Relaxed structures from a DFT study of a Si vacancy near the interface of SiO2 on 4H-SiC(11-20)

They can include metastable forms and reference structures, such as a clean host or a free molecule. Learned potentials proposed many of the starting structures, and made any amorphous part.

A periodic cell (C80H4O57Si105, charge -4), relaxed in HSE06:
246
Lattice="10.6618 0 0 0 10.0772 0 0.455 0.5969 26.1351" pbc="T T T"
C 8.103 2.115 0.539
C 2.821 2.071 0.596
C 6.41 9.52 0.614
Si 2.802 0.143 0.655
Si 8.113 0.203 0.745
C 4.55 7.072 0.654
C 10.048 7.219 0.744
Si 6.346 7.617 0.659
Si 1.02 2.637 0.809
Si 6.327 2.728 0.802
C 0.928 4.529 0.796
C 6.335 4.595 0.843
Si 4.573 5.185 0.755
Si 9.912 5.35 0.83
C 1.078 9.511 0.764
Si 1.173 7.664 0.914
Si 5.455 0.133 2.196
Si 3.702 2.661 2.216
Si 9.015 2.731 2.184
C 3.682 4.543 2.248
C 7.26 7.114 2.17
C 3.677 9.606 2.201
C 9.016 9.654 2.232
Si 0.126 0.163 2.254
C 0.115 2.05 2.276
C 5.461 2.021 2.258
C 9.021 4.621 2.292
Si 1.913 5.157 2.322
Si 3.733 7.7 2.28
Si 9.031 7.761 2.265
Si 7.244 5.246 2.362
C 1.999 7.025 2.365
C 2.792 2.045 3.739
C 8.132 2.078 3.731
C 6.36 9.603 3.725
Si 2.81 0.151 3.779
Si 8.119 0.178 3.79
Si 1.019 2.677 3.82
Si 6.343 2.68 3.806
C 6.342 4.549 3.818
C 1.017 4.556 3.83
Si 4.589 5.193 3.815
Si 9.904 5.229 3.844
C 4.617 7.085 3.773
C 9.948 7.12 3.764
Si 1.037 7.713 3.828
Si 6.402 7.704 3.824
C 1.034 9.605 3.765
C 7.363 7.007 5.127
Si 0.126 0.148 5.323
Si 5.49 0.136 5.341
C 0.141 2.042 5.332
C 5.452 2.056 5.295
Si 3.7 2.681 5.297
Si 9.027 2.692 5.319
C 3.688 4.55 5.314
C 9.032 4.558 5.343
C 1.905 7.101 5.323
Si 8.98 7.701 5.324
C 3.693 9.598 5.294
C 9.02 9.611 5.3
Si 1.936 5.215 5.355
Si 7.244 5.247 5.357
Si 3.728 7.691 5.364
C 2.805 2.048 6.836
C 8.159 2.061 6.84
C 4.407 7.008 6.846
C 6.356 9.761 6.83
Si 2.815 10.223 6.839
Si 8.078 10.215 6.84
Si 1.035 2.68 6.867
Si 6.356 2.654 6.858
C 6.358 4.542 6.872
C 1.036 4.568 6.877
Si 4.594 5.242 6.859
Si 9.912 5.204 6.866
C 9.924 7.094 6.855
Si 1.031 7.706 6.872
C 1.028 9.602 6.853
Si 3.725 7.689 8.326
Si 5.49 10.209 8.321
C 10.801 2.048 8.409
C 5.45 2.055 8.419
Si 3.698 2.68 8.376
Si 9.024 2.686 8.366
C 3.693 4.548 8.403
C 9.037 4.553 8.392
Si 1.939 5.217 8.397
Si 7.252 5.242 8.386
C 1.906 7.105 8.431
Si 8.98 7.695 8.38
C 3.69 9.597 8.378
C 9.021 9.603 8.38
Si 10.784 10.228 8.381
C 7.359 7.007 8.554
C 2.786 2.042 9.91
C 8.12 2.053 9.919
Si 1.021 2.684 9.934
Si 6.338 2.683 9.92
C 1.031 4.569 9.946
C 6.357 4.551 9.944
Si 4.598 5.195 9.902
Si 9.913 5.221 9.897
C 4.596 7.082 9.906
C 9.956 7.106 9.944
Si 1.034 7.722 9.932
Si 6.392 7.696 9.854
C 1.02 9.616 9.938
C 6.35 9.602 9.918
Si 2.802 10.225 9.89
Si 8.116 10.228 9.886
Si 3.673 2.671 11.414
Si 8.997 2.69 11.433
Si 7.254 5.221 11.43
Si 3.721 7.699 11.404
Si 9.039 7.724 11.432
C 9.008 9.616 11.45
Si 5.452 10.234 11.422
Si 10.779 10.251 11.45
C 5.442 2.05 11.489
C 10.767 2.075 11.512
C 3.697 4.552 11.464
C 9.032 4.576 11.451
Si 1.936 5.205 11.456
C 1.947 7.097 11.475
C 7.273 7.108 11.488
C 3.684 9.591 11.453
C 2.729 2.026 12.909
Si 9.946 5.23 12.941
C 4.655 7.029 12.909
C 8.079 2.041 12.989
Si 1.013 2.719 13.038
Si 6.325 2.683 13.016
C 1.078 4.617 13.048
C 6.379 4.565 13.021
Si 4.602 5.155 12.979
C 9.957 7.109 13.006
Si 1.075 7.737 12.989
Si 6.387 7.736 12.95
C 1.001 9.615 13.006
C 6.304 9.626 12.99
Si 2.77 10.222 12.962
Si 8.083 10.219 12.958
Si 3.565 2.591 14.411
Si 8.972 2.73 14.415
Si 3.86 7.679 14.381
C 9.034 4.611 14.471
Si 7.277 5.302 14.479
C 2.076 7.206 14.533
C 7.26 7.163 14.522
Si 9.021 7.7 14.505
C 3.716 9.522 14.476
C 8.986 9.556 14.456
Si 10.694 10.214 14.483
C 5.352 2.041 14.558
C 10.715 2.036 14.581
C 3.72 4.495 14.581
Si 1.988 5.324 14.572
Si 5.445 10.222 14.551
H 8.491 9.935 15.355
H 2.888 2.094 15.628
O 4.75 7.281 15.747
O 0.963 5.067 15.82
O 3.049 9.49 15.788
O 6.188 9.479 15.835
O 5.477 2.692 15.862
O 6.429 5.011 15.86
Si 10.017 5.322 15.88
O 9.697 6.927 15.854
Si 1.78 8.418 15.924
O 0.554 9.473 15.857
O 0.336 2.432 15.98
O 8.455 2.35 15.959
Si 4.988 4.277 15.952
Si 6.287 7.834 15.952
Si 9.689 2.829 16.909
O 9.615 4.442 17.206
O 1.663 7.648 17.344
O 4.364 4.591 17.411
O 6.913 7.523 17.439
O 9.681 2.109 18.331
Si 1.719 7.822 18.93
Si 7.147 8.145 18.911
Si 4.551 4.289 18.965
O 8.589 8.898 18.998
O 3.29 8.069 19.238
O 5.848 9.083 19.177
O 3.997 2.833 19.311
O 6.108 4.335 19.366
O 0.613 8.935 19.353
O 3.707 10.459 19.625
O 1.394 6.499 19.818
Si 9.324 2.154 19.893
O 3.736 5.343 19.854
Si 4.394 9.049 19.871
Si 9.825 9.238 20.01
O 7.183 7.093 20.129
O 7.777 2.496 20.151
Si 3.312 1.766 20.274
O 1.723 2.01 20.285
O 9.687 0.699 20.442
O 10.184 3.234 20.723
Si 6.868 3.722 20.657
Si 2.469 5.732 20.768
Si 0.996 3.008 21.33
O 7.726 4.9 21.325
O 1.753 4.431 21.375
O 9.742 8.457 21.406
O 4.573 8.681 21.428
Si 7.17 6.388 21.585
O 3.752 1.783 21.817
O 5.804 3.264 21.751
O 3.023 6.635 21.991
O 5.652 6.404 22.15
Si 4.398 7.399 22.405
Si 5.022 2.229 22.703
O 8.121 7.047 22.694
O 1.017 2.345 22.801
Si 8.998 8.394 22.842
O 5.948 0.967 22.998
O 7.998 9.617 23.121
O 8.113 2.055 23.941
O 4.374 7.907 23.915
Si 7.23 0.696 23.968
O 4.528 2.927 24.042
O 10.137 8.309 23.976
O 10.049 3.786 24.065
Si 0.866 3.161 24.204
O 2.241 4.029 24.344
O 7.611 4.572 24.453
Si 8.659 3.323 24.81
Si 3.642 3.668 25.172
O 7.423 7.399 25.426
Si 3.951 8.348 25.42
Si 10.294 8.982 25.45
O 6.488 10.498 25.389
O 4.326 5.094 25.544
O 3.867 9.987 25.491
O 9.126 10.111 25.524
O 0.771 2.464 25.649
Si 7.762 5.79 25.556
O 0.945 9.972 25.555
H 6.03 2.91 25.746
O 9.374 5.639 25.713
O 2.454 7.756 25.696
H 1.91 5.531 26.066

A periodic cell (C160H8O114Si211, charge +2), relaxed in HSE06:
493
Lattice="10.6618 10.0772 0 -10.6618 10.0772 0 0.455 0.5969 26.1351" pbc="T T T"
C -2.567 12.203 0.549
C 8.097 12.205 0.543
C -4.259 9.532 0.625
C 6.408 9.533 0.615
Si -7.87 10.239 0.632
Si 2.784 10.246 0.617
C -7.84 12.163 0.598
C 2.816 12.166 0.592
Si 4.564 5.199 0.73
C -6.127 7.088 0.676
C 4.541 7.088 0.659
Si -4.333 7.632 0.679
Si 6.33 7.635 0.678
Si -2.557 10.298 0.731
Si 8.11 10.304 0.723
Si 4.56 15.278 0.734
Si 1.019 2.645 0.772
C 0.926 4.542 0.791
C -4.336 4.609 0.836
Si -0.749 5.364 0.8
C -0.623 7.233 0.754
C -9.593 9.524 0.763
C 1.066 9.526 0.755
Si 1.013 12.725 0.772
Si -4.338 12.815 0.79
Si 6.324 12.819 0.775
C 0.924 14.62 0.798
C -4.332 14.688 0.85
Si -0.747 15.441 0.808
C -0.626 17.31 0.768
Si 1.161 7.683 0.893
Si 1.163 17.759 0.91
Si -1.646 2.741 2.141
Si 5.431 10.247 2.14
Si -1.65 12.816 2.147
Si 0.12 0.184 2.23
C -3.399 7.117 2.238
Si 3.699 7.729 2.228
Si -1.622 7.78 2.245
C -6.998 9.628 2.209
C 3.661 9.63 2.192
C -1.658 9.668 2.245
C 9.006 9.671 2.24
Si -5.222 10.238 2.172
Si 0.112 10.26 2.225
Si -6.972 12.754 2.192
Si 3.685 12.76 2.184
C 0.115 2.067 2.27
C -1.641 4.63 2.284
C 3.676 4.563 2.25
Si -3.42 5.233 2.321
Si 1.902 5.171 2.292
C 7.262 7.12 2.26
Si -6.958 7.723 2.263
C -5.207 12.131 2.282
C 0.109 12.144 2.269
C 5.449 12.128 2.263
C 3.671 14.641 2.254
C -1.645 14.71 2.292
Si -3.418 15.312 2.332
Si 1.898 15.251 2.302
Si -1.626 17.866 2.251
C 1.974 7.043 2.377
C 1.96 17.121 2.4
Si 6.331 7.773 3.742
C -4.314 9.628 3.737
C 6.343 9.636 3.71
Si 2.778 10.265 3.729
C -2.538 12.182 3.735
C 2.781 12.151 3.741
C 8.126 12.172 3.724
Si 1.008 2.689 3.799
C -4.322 4.575 3.825
C 1.018 4.571 3.83
Si -0.755 5.215 3.817
Si 4.566 5.212 3.775
C -6.061 7.107 3.787
C -0.743 7.119 3.797
C 4.596 7.115 3.757
Si -4.29 7.74 3.775
Si 1.035 7.731 3.824
C -9.644 9.619 3.774
C 1.016 9.621 3.767
Si -7.867 10.255 3.756
Si -2.544 10.283 3.768
Si 8.121 10.29 3.751
C -7.87 12.151 3.754
Si -4.315 12.779 3.799
Si 0.997 12.772 3.796
Si 6.345 12.765 3.78
C -4.32 14.684 3.848
C 0.998 14.653 3.833
Si -0.769 15.307 3.822
Si 4.569 15.284 3.787
C -0.803 17.208 3.83
Si 1.008 17.809 3.847
Si 5.43 10.247 5.231
Si 0.132 0.178 5.309
C 0.122 2.062 5.331
Si -1.655 2.682 5.295
C -1.648 4.571 5.34
C 3.704 4.605 5.33
Si -3.422 5.208 5.339
Si 1.919 5.208 5.344
C -3.407 7.106 5.316
Si -6.97 7.73 5.317
Si -1.637 7.738 5.321
Si 3.696 7.763 5.254
C -6.979 9.622 5.3
C -1.654 9.633 5.305
C 3.672 9.63 5.276
C 9.009 9.638 5.294
Si -5.201 10.255 5.293
Si 0.12 10.259 5.306
C 5.46 12.123 5.322
C -5.197 12.161 5.336
C 0.112 12.155 5.331
Si -6.977 12.777 5.301
Si -1.663 12.792 5.297
Si 3.673 12.764 5.29
C -1.677 14.703 5.35
C 3.682 14.652 5.323
Si 1.906 15.284 5.345
C 1.947 7.106 5.359
Si -3.461 15.338 5.377
C 1.901 17.181 5.365
Si -1.697 17.853 5.358
C 7.087 7.229 5.489
C 6.129 7.901 6.447
Si 4.63 5.255 6.837
C -6.076 7.099 6.843
C 4.816 7.224 6.781
Si -4.3 7.728 6.845
C 6.316 9.378 6.771
C -4.311 9.622 6.835
C 1.018 9.623 6.843
Si -7.864 10.249 6.84
Si 8.104 10.187 6.818
Si -2.535 10.253 6.843
Si 2.785 10.256 6.826
C -7.867 12.148 6.836
C 2.788 12.142 6.829
C 8.101 12.092 6.837
C -2.535 12.157 6.848
Si 1.014 2.686 6.863
C -4.309 4.565 6.866
C 1.029 4.576 6.872
Si -0.749 5.206 6.86
C -0.733 7.105 6.851
Si 1.039 7.736 6.866
C -9.651 9.614 6.853
Si -4.305 12.767 6.876
Si 1.011 12.769 6.864
Si 6.346 12.755 6.852
C -4.283 14.698 6.915
C 1.016 14.658 6.879
Si -0.754 15.288 6.869
Si 4.58 15.28 6.854
C -0.805 17.182 6.884
Si 1.02 17.809 6.886
Si 3.761 7.759 8.339
Si 5.454 10.18 8.342
C 0.119 2.051 8.402
Si -1.656 2.67 8.379
C -1.638 4.561 8.382
C 3.718 4.611 8.367
Si -3.411 5.2 8.391
Si 1.932 5.212 8.392
C -3.401 7.097 8.374
C 1.984 7.108 8.366
Si -6.96 7.723 8.376
Si -1.627 7.726 8.382
C -6.976 9.614 8.374
C -1.643 9.619 8.376
C 3.68 9.619 8.363
C 8.98 9.58 8.379
Si -5.199 10.244 8.378
Si 0.131 10.249 8.388
C -5.198 12.149 8.401
C 0.13 12.146 8.408
C 5.472 12.086 8.369
Si 3.688 12.745 8.368
Si -6.973 12.776 8.365
Si -1.644 12.753 8.396
C 3.699 14.637 8.388
C -1.62 14.667 8.415
Si 1.924 15.276 8.409
C 1.918 17.175 8.403
Si 0.13 20.314 8.389
Si -3.382 15.228 8.454
Si -1.596 17.792 8.452
Si 1.018 2.686 9.945
C -4.295 4.556 9.921
C 1.045 4.575 9.926
Si -0.733 5.199 9.909
Si 4.597 5.197 9.921
C -6.062 7.09 9.894
C -0.71 7.097 9.899
C 4.659 7.088 9.85
Si -4.286 7.721 9.909
Si 1.065 7.727 9.911
C -9.647 9.617 9.927
C -4.309 9.615 9.912
C 1.025 9.617 9.919
C 6.375 9.573 9.874
Si -7.862 10.246 9.912
Si -2.532 10.238 9.917
Si 2.795 10.241 9.912
Si 8.134 10.242 9.924
C -7.865 12.144 9.891
C -2.533 12.138 9.929
C 2.798 12.127 9.896
C 8.127 12.126 9.92
Si -4.306 12.745 9.947
Si 6.352 12.743 9.922
C 1.047 14.646 9.95
Si 4.594 15.271 9.924
Si 1.058 17.806 9.943
Si 6.419 7.702 9.958
Si 1.025 12.759 9.955
C -4.285 14.659 9.96
Si -0.716 15.27 9.954
C -0.723 17.164 9.953
C -1.614 4.571 11.44
C 3.714 4.561 11.448
C -3.364 7.095 11.427
C 1.964 7.097 11.433
Si -6.941 7.708 11.427
Si -1.591 7.726 11.444
Si 3.736 7.708 11.412
C -6.976 9.602 11.446
C -1.643 9.614 11.443
C 3.696 9.591 11.433
Si 5.454 10.233 11.442
Si 3.681 12.747 11.428
Si -6.985 12.754 11.43
C 0.122 2.077 11.504
Si -1.648 2.686 11.458
Si -3.393 5.196 11.454
Si 1.944 5.203 11.466
C 7.321 7.083 11.453
C 9.02 9.614 11.45
Si -5.21 10.244 11.452
Si 0.132 10.248 11.467
C -5.208 12.141 11.48
C 0.125 12.148 11.509
C 5.459 12.122 11.46
Si -1.644 12.753 11.472
C -1.608 14.643 11.468
C 3.713 14.629 11.457
Si -3.377 15.265 11.498
Si 1.95 15.278 11.486
C 1.945 17.174 11.463
Si -1.579 17.811 11.493
Si 0.134 20.335 11.476
C -5.995 7.03 12.89
C 4.674 7.028 12.877
Si -4.26 7.732 12.945
C -7.916 12.109 12.903
C 2.75 12.102 12.901
C -4.269 4.56 13.004
C 1.097 4.618 13.033
Si 4.614 5.15 13.002
Si -0.696 5.225 12.956
C -0.685 7.106 12.98
Si 1.097 7.737 12.996
Si 6.4 7.735 12.962
C -4.345 9.624 12.977
C 1.016 9.611 12.991
C 6.321 9.62 12.967
Si -7.883 10.229 12.986
Si -2.566 10.217 12.98
Si 2.78 10.224 12.977
Si 8.099 10.225 12.986
C -2.565 12.115 12.993
C 8.098 12.118 12.984
Si -4.319 12.753 13.042
Si 6.344 12.755 13.025
C -4.268 14.637 13.026
Si 4.614 15.229 13.002
Si -0.689 15.299 12.985
C -0.683 17.183 13.016
Si 1.097 17.817 13.021
C 1.012 19.694 13.002
Si 1.029 2.721 13.059
Si 1.032 12.792 13.063
C 1.1 14.69 13.051
Si -1.67 2.73 14.434
Si -6.783 7.679 14.393
Si 3.874 7.677 14.381
Si -7.08 12.668 14.429
Si 3.584 12.666 14.426
Si -1.669 12.8 14.443
C -1.609 4.608 14.46
Si -3.36 5.295 14.484
C -3.382 7.155 14.488
C 2.095 7.201 14.514
C 7.279 7.155 14.498
Si -1.621 7.693 14.51
C -6.934 9.521 14.479
C -1.657 9.548 14.451
C 3.729 9.517 14.467
C 9 9.554 14.462
Si 0.05 10.211 14.498
Si 10.71 10.217 14.506
C 5.371 12.113 14.549
C -1.61 14.681 14.48
Si -3.36 15.371 14.506
C 2.097 17.28 14.532
Si -1.623 17.775 14.538
C 0.074 2.037 14.586
C 3.74 4.494 14.577
Si 2.009 5.323 14.585
Si -5.204 10.216 14.573
Si 5.455 10.218 14.564
C -5.294 12.113 14.562
C 0.076 12.109 14.587
C 3.741 14.568 14.58
Si 2.013 15.4 14.601
H -2.148 9.921 15.358
H 8.508 9.936 15.365
H 2.889 12.149 15.62
H -7.78 12.16 15.623
O -5.881 7.264 15.721
O 4.775 7.261 15.709
O -4.215 5 15.841
O 0.976 5.053 15.805
O -0.939 6.918 15.826
O -7.589 9.479 15.785
O -4.442 9.462 15.816
O 0.579 9.458 15.841
O 3.075 9.471 15.772
O 6.213 9.463 15.808
O 5.491 12.76 15.843
O 0.977 15.133 15.82
O 0.576 19.535 15.847
Si -0.628 5.311 15.897
O -5.178 12.765 15.853
O -4.221 15.082 15.858
Si -0.628 15.385 15.918
O -0.95 16.992 15.854
O 0.343 2.434 15.972
Si -4.348 7.818 15.967
Si 6.304 7.821 15.97
Si 1.8 8.403 15.95
O -2.19 12.409 15.959
O 8.467 12.418 15.95
O 0.349 12.507 15.971
Si 5.007 14.348 15.983
Si -5.663 14.352 15.989
Si 1.803 18.485 15.962
Si -0.967 2.81 16.933
Si -0.958 12.876 16.938
O -1.047 4.429 17.197
O -1.041 14.494 17.212
O 1.673 7.618 17.34
O 4.362 4.596 17.418
O -3.712 7.492 17.423
O 6.941 7.497 17.424
O 4.374 14.667 17.415
O 1.672 17.7 17.351
O -0.972 2.081 18.334
O -0.958 12.144 18.337
Si 1.713 7.804 18.945
Si -3.507 8.12 18.919
Si 7.153 8.124 18.921
O -2.072 8.878 18.984
O 8.591 8.876 18.983
Si -6.121 14.364 18.988
Si 4.544 14.364 18.986
Si 1.714 17.884 18.955
O -4.823 9.037 19.142
O 5.839 9.045 19.14
O -7.381 8.065 19.242
O 3.282 8.062 19.229
O 0.602 8.916 19.336
O -6.685 12.907 19.296
O 3.983 12.907 19.297
O 0.603 18.998 19.341
O -4.56 14.408 19.37
O 6.104 14.412 19.373
O -6.925 10.454 19.635
O 3.728 10.453 19.625
O 1.384 6.481 19.825
O 1.382 16.562 19.834
Si -1.346 2.13 19.903
O 3.73 5.344 19.868
Si -6.262 9.033 19.869
Si 4.396 9.034 19.86
Si -1.34 12.203 19.904
O 3.727 15.422 19.86
Si -0.843 9.219 20.003
Si -0.844 19.297 20.004
O -3.472 7.08 20.145
O 7.186 7.083 20.145
O -2.887 12.559 20.125
O 7.769 12.558 20.134
O 1.71 1.987 20.272
Si -7.36 11.834 20.261
Si 3.302 11.833 20.258
O 1.712 12.068 20.27
O -0.986 10.75 20.457
O 9.671 10.752 20.451
Si -3.785 13.784 20.646
O -0.489 3.215 20.729
O -0.488 13.292 20.729
Si 6.874 13.787 20.651
Si 2.455 5.717 20.779
Si 2.458 15.795 20.781
Si 0.991 2.992 21.31
O -2.931 4.878 21.341
Si 0.993 13.071 21.311
O -2.931 14.956 21.336
O 1.75 4.411 21.392
O -0.94 8.43 21.401
O -6.07 8.66 21.427
O 4.588 8.659 21.418
O 1.754 14.488 21.393
O -0.938 18.509 21.403
Si -3.493 6.363 21.592
Si -3.495 16.44 21.59
O -6.939 11.883 21.817
O 3.724 11.874 21.813
O -4.831 13.311 21.759
O 5.822 13.319 21.76
O 3.012 6.621 22.008
O 3.017 16.695 22.01
O -5.008 6.377 22.175
O 5.652 6.375 22.169
Si -6.262 7.377 22.389
Si 4.398 7.376 22.379
O -2.559 7.022 22.735
Si -5.655 12.297 22.679
Si 5.003 12.3 22.678
O -2.562 17.099 22.734
O 1.006 2.33 22.798
Si -1.679 8.369 22.824
O 1.007 12.409 22.799
Si -1.677 18.444 22.826
O -4.767 11.011 23.02
O 5.9 11.019 23.017
O -2.672 9.592 23.161
O 7.993 9.592 23.157
O -6.283 7.888 23.921
O 4.385 7.893 23.91
Si -3.475 10.747 23.948
Si 7.193 10.751 23.94
O -0.541 8.288 23.982
O -2.591 12.109 23.971
O 8.081 12.109 23.968
O -6.12 13 24.048
O 4.529 13 24.045
O -0.542 18.36 23.988
O -0.622 3.787 24.082
O -0.631 13.86 24.08
Si 0.856 3.147 24.177
Si 0.85 13.227 24.176
O 2.221 4.031 24.371
O 2.211 14.117 24.371
O -3.076 4.565 24.468
O -3.078 14.643 24.479
Si -2.018 3.316 24.769
Si -2.023 13.387 24.774
Si 3.64 3.673 25.132
Si 3.632 13.758 25.128
Si -6.717 8.352 25.389
Si 3.946 8.357 25.374
Si -0.373 8.986 25.416
O -4.189 10.48 25.411
O 6.479 10.471 25.401
Si -0.369 19.061 25.422
Si -2.902 5.802 25.527
O -3.227 7.42 25.492
O 7.455 7.419 25.511
O -6.803 9.988 25.502
O 3.859 9.993 25.491
Si -2.894 15.874 25.54
O 0.762 2.458 25.647
O 4.316 5.098 25.555
O 0.955 9.957 25.551
O -1.522 10.119 25.554
O 9.145 10.118 25.552
O 0.757 12.539 25.647
O 4.31 15.178 25.556
O 0.959 20.032 25.559
O -1.296 5.657 25.708
O 2.464 7.751 25.72
H 6.006 12.969 25.75
O -1.288 15.729 25.714
O 2.46 17.824 25.736
H -4.661 12.976 25.765
H 1.905 5.537 26.054
H 1.902 15.617 26.062
